Relaxed structures: I41/amd Sn(101) on Pm-3m LaPd3(111)

6 cells of Sn(101) on 4 of LaPd3(111), with [010] along [10-1]; the film is strained by +2.8% and +1.4% in the plane and −1.7% along its normal. The learned potential PET-MAD placed the film on the substrate, for up to three pairs of terminations. DFT then relaxed up to 6 Å on each side of the interface, with the rest of the substrate held and the rest of the film rigid, and the same atoms of each slab alone.

The interface (La20Pd60Sn60), relaxed in r2SCAN+rVV10:
140
Lattice="5.9167 0 0 0 20.4961 0 0 0 38.4" pbc="T T F"
La 5.914 3.428 7.452
La 2.956 8.552 7.452
La 5.914 13.676 7.452
La 2.956 18.8 7.452
Pd 1.499 0.871 7.682
Pd 4.416 0.872 7.684
Pd 2.961 3.404 7.685
Pd 1.458 5.996 7.684
Pd 4.458 5.995 7.682
Pd 0.002 8.528 7.685
Pd 1.499 11.119 7.682
Pd 4.416 11.12 7.684
Pd 2.961 13.652 7.685
Pd 1.458 16.244 7.684
Pd 4.458 16.243 7.682
Pd 0.002 18.776 7.685
La 0.001 0.003 10.009
Pd 1.448 2.583 9.991
Pd 4.473 2.587 9.993
Pd 0 5.091 9.994
La 2.959 5.127 10.009
Pd 1.514 7.711 9.993
Pd 4.406 7.708 9.991
Pd 2.959 10.215 9.994
La 0.001 10.251 10.009
Pd 1.448 12.832 9.991
Pd 4.473 12.835 9.993
Pd 0 15.339 9.994
La 2.959 15.375 10.009
Pd 1.514 17.959 9.993
Pd 4.406 17.956 9.991
Pd 2.959 20.463 9.994
Pd 0 1.708 12.411
La 2.958 1.708 12.411
Pd 1.479 4.27 12.411
Pd 4.438 4.27 12.411
La 0 6.832 12.411
Pd 2.958 6.832 12.411
Pd 1.479 9.394 12.411
Pd 4.438 9.394 12.411
Pd 0 11.956 12.411
La 2.958 11.956 12.411
Pd 1.479 14.518 12.411
Pd 4.438 14.518 12.411
La 0 17.08 12.411
Pd 2.958 17.08 12.411
Pd 1.479 19.642 12.411
Pd 4.438 19.642 12.411
La 5.912 3.423 14.725
Pd 1.455 0.842 14.825
Pd 4.458 0.84 14.832
Pd 2.956 3.452 14.821
Pd 1.497 5.976 14.846
Pd 4.425 5.975 14.848
La 2.968 8.537 14.782
La 0.011 13.655 14.764
Pd 1.509 16.206 14.846
Pd 4.419 16.203 14.841
Pd 0.004 18.814 14.82
La 2.959 18.784 14.757
Pd 0.011 8.559 14.882
Pd 1.463 11.089 14.861
Pd 4.477 11.089 14.857
Pd 2.969 13.679 14.873
Pd 1.503 2.555 17.135
Pd 2.957 0.124 17.182
Pd 4.391 2.543 17.152
Pd 0.01 5.127 17.193
Pd 2.982 10.302 17.17
Pd 1.568 12.769 17.247
Pd 4.403 12.773 17.24
Pd 0.018 15.412 17.174
Pd 1.428 17.903 17.184
Pd 4.51 17.906 17.16
Pd 4.505 7.647 17.257
Pd 1.453 7.651 17.258
La 2.968 5.132 17.366
La 0.022 10.252 17.435
La 2.978 15.384 17.416
La 0.012 20.48 17.363
Sn 2.973 18.905 19.209
Sn 5.89 3.21 19.282
Sn 3.004 8.68 19.317
Sn 0.03 13.636 19.264
Sn 2.904 1.878 19.362
Sn 5.889 16.988 19.384
Sn 0.045 6.559 19.45
Sn 3.005 11.987 19.471
Sn 3.099 5.345 20.656
Sn 0.114 9.299 20.677
Sn 2.924 16.333 20.694
Sn 5.478 20.256 20.654
Sn 0.272 4.453 22.051
Sn 3.081 13.623 22.058
Sn 3.231 1.064 22.192
Sn 0.116 14.332 22.179
Sn 3.118 7.778 22.305
Sn 0.176 17.719 22.329
Sn 0.187 11.395 22.739
Sn 0.17 7.404 22.994
Sn 3.148 10.649 23.108
Sn 3.32 3.85 23.152
Sn 0.531 0.474 23.283
Sn 3.185 17.565 23.253
Sn 0.215 2.756 25.152
Sn 3.174 6.172 25.152
Sn 0.215 9.588 25.152
Sn 3.174 13.004 25.152
Sn 0.215 16.42 25.152
Sn 3.174 19.836 25.152
Sn 3.172 2.342 25.819
Sn 0.213 5.758 25.819
Sn 3.172 9.174 25.819
Sn 0.213 12.59 25.819
Sn 3.172 16.006 25.819
Sn 0.213 19.422 25.819
Sn 0.214 1.096 28.032
Sn 3.172 4.512 28.032
Sn 0.214 7.928 28.032
Sn 3.172 11.344 28.032
Sn 0.214 14.76 28.032
Sn 3.172 18.176 28.032
Sn 3.172 0.741 28.495
Sn 0.213 4.157 28.495
Sn 3.172 7.573 28.495
Sn 0.213 10.989 28.495
Sn 3.172 14.405 28.495
Sn 0.213 17.821 28.495
Sn 3.179 2.908 30.673
Sn 0.22 6.324 30.673
Sn 3.179 9.74 30.673
Sn 0.22 13.156 30.673
Sn 3.179 16.572 30.673
Sn 0.22 19.988 30.673
Sn 0.218 2.435 31.031
Sn 3.177 5.851 31.031
Sn 0.218 9.267 31.031
Sn 3.177 12.683 31.031
Sn 0.218 16.099 31.031
Sn 3.177 19.515 31.031

The strained slab of I41/amd Sn(101) alone (Sn60), relaxed in r2SCAN+rVV10:
60
Lattice="5.9167 0 0 0 20.4961 0 0 0 25.6" pbc="T T F"
Sn 3.247 2.68 7.345
Sn 0.288 6.096 7.344
Sn 3.248 9.511 7.343
Sn 0.29 12.928 7.343
Sn 3.247 16.345 7.344
Sn 0.287 19.761 7.345
Sn 0.288 2.221 7.566
Sn 3.246 5.636 7.566
Sn 0.289 9.051 7.567
Sn 3.247 12.467 7.568
Sn 0.288 15.884 7.567
Sn 3.245 19.301 7.566
Sn 3.246 0.827 9.784
Sn 0.288 4.243 9.784
Sn 3.247 7.66 9.783
Sn 0.288 11.076 9.784
Sn 3.247 14.492 9.784
Sn 0.288 17.907 9.784
Sn 0.287 0.561 10.253
Sn 3.246 3.977 10.254
Sn 0.288 7.393 10.254
Sn 3.246 10.809 10.253
Sn 0.288 14.226 10.253
Sn 3.246 17.642 10.253
Sn 0.289 2.739 12.465
Sn 3.247 6.155 12.465
Sn 0.289 9.571 12.465
Sn 3.247 12.987 12.465
Sn 0.289 16.403 12.465
Sn 3.247 19.819 12.465
Sn 3.245 2.325 13.132
Sn 0.287 5.741 13.132
Sn 3.245 9.157 13.132
Sn 0.287 12.573 13.132
Sn 3.245 15.989 13.132
Sn 0.287 19.405 13.132
Sn 0.287 1.079 15.345
Sn 3.245 4.495 15.345
Sn 0.287 7.911 15.345
Sn 3.245 11.327 15.345
Sn 0.287 14.743 15.345
Sn 3.245 18.159 15.345
Sn 3.245 0.724 15.809
Sn 0.287 4.14 15.809
Sn 3.245 7.556 15.809
Sn 0.287 10.972 15.809
Sn 3.245 14.388 15.809
Sn 0.287 17.804 15.809
Sn 3.252 2.891 17.986
Sn 0.294 6.307 17.986
Sn 3.252 9.723 17.986
Sn 0.294 13.139 17.986
Sn 3.252 16.555 17.986
Sn 0.294 19.971 17.986
Sn 0.292 2.418 18.344
Sn 3.25 5.834 18.344
Sn 0.292 9.25 18.344
Sn 3.25 12.666 18.344
Sn 0.292 16.082 18.344
Sn 3.25 19.498 18.344
